Relaxed surfaces of TiNbC2 (R-3m)

Miller indices refer to the conventional cell with roughly a = 3.1 Å, c = 15.3 Å. A slab's termination, or an adsorbate's site, needn't be the most stable one. Unless it was free, the lattice is the bulk crystal's, which may come from another functional.

A (10-14) slab (8 C, 4 Nb and 4 Ti atoms), relaxed in RPBE:
16
Lattice="3.1383 0 0 0 6.2666 0 0 0 21.4628" pbc="T T F"
C 0 3.149 7.363
C 0 6.255 7.381
Nb 1.569 1.557 7.521
Ti 1.569 4.709 7.518
C 1.569 1.541 9.596
C 1.569 4.735 9.581
Nb 0 3.154 9.658
Ti 0 6.254 9.663
Ti 1.569 1.584 11.8
Nb 1.569 4.684 11.805
C 0 0.03 11.867
C 0 3.103 11.882
Nb 0 0.015 13.942
Ti 0 3.129 13.945
C 1.569 1.583 14.082
C 1.569 4.689 14.1

A (10-14) slab with H added as an adsorbate (16 C, 1 H, 8 Nb and 8 Ti atoms), relaxed in RPBE with the first 16 atoms held:
33
Lattice="-6.2766 0 0 -3.1383 -6.2666 0 0 0 21.4628" pbc="T T F"
C -6.277 -3.117 6.113
C -3.138 -3.117 6.113
C -6.277 -0.012 6.131
C -3.138 -0.012 6.131
Nb -7.846 -4.709 6.271
Nb -4.707 -4.709 6.271
Ti -4.707 -1.557 6.268
Ti -1.569 -1.557 6.268
C -7.846 -4.725 8.346
C -4.707 -4.725 8.346
C -4.707 -1.532 8.331
C -1.569 -1.532 8.331
Nb -6.277 -3.112 8.408
Nb -3.138 -3.112 8.408
Ti -6.277 -0.012 8.413
Ti -3.138 -0.012 8.413
Ti -7.846 -4.688 10.549
Ti -4.707 -4.677 10.531
Nb -4.707 -1.579 10.547
Nb -1.569 -1.578 10.541
C -6.275 -6.232 10.612
C -3.14 -6.232 10.612
C -6.275 -3.168 10.627
C -3.14 -3.168 10.627
Ti -6.312 -3.122 12.674
Ti -3.103 -3.122 12.674
Nb -6.248 -0.024 12.675
Nb -3.166 -0.024 12.675
C -7.846 -4.696 12.808
C -1.569 -1.607 12.848
C -4.707 -1.572 12.863
C -4.707 -4.694 12.974
H -4.707 -4.329 14.041
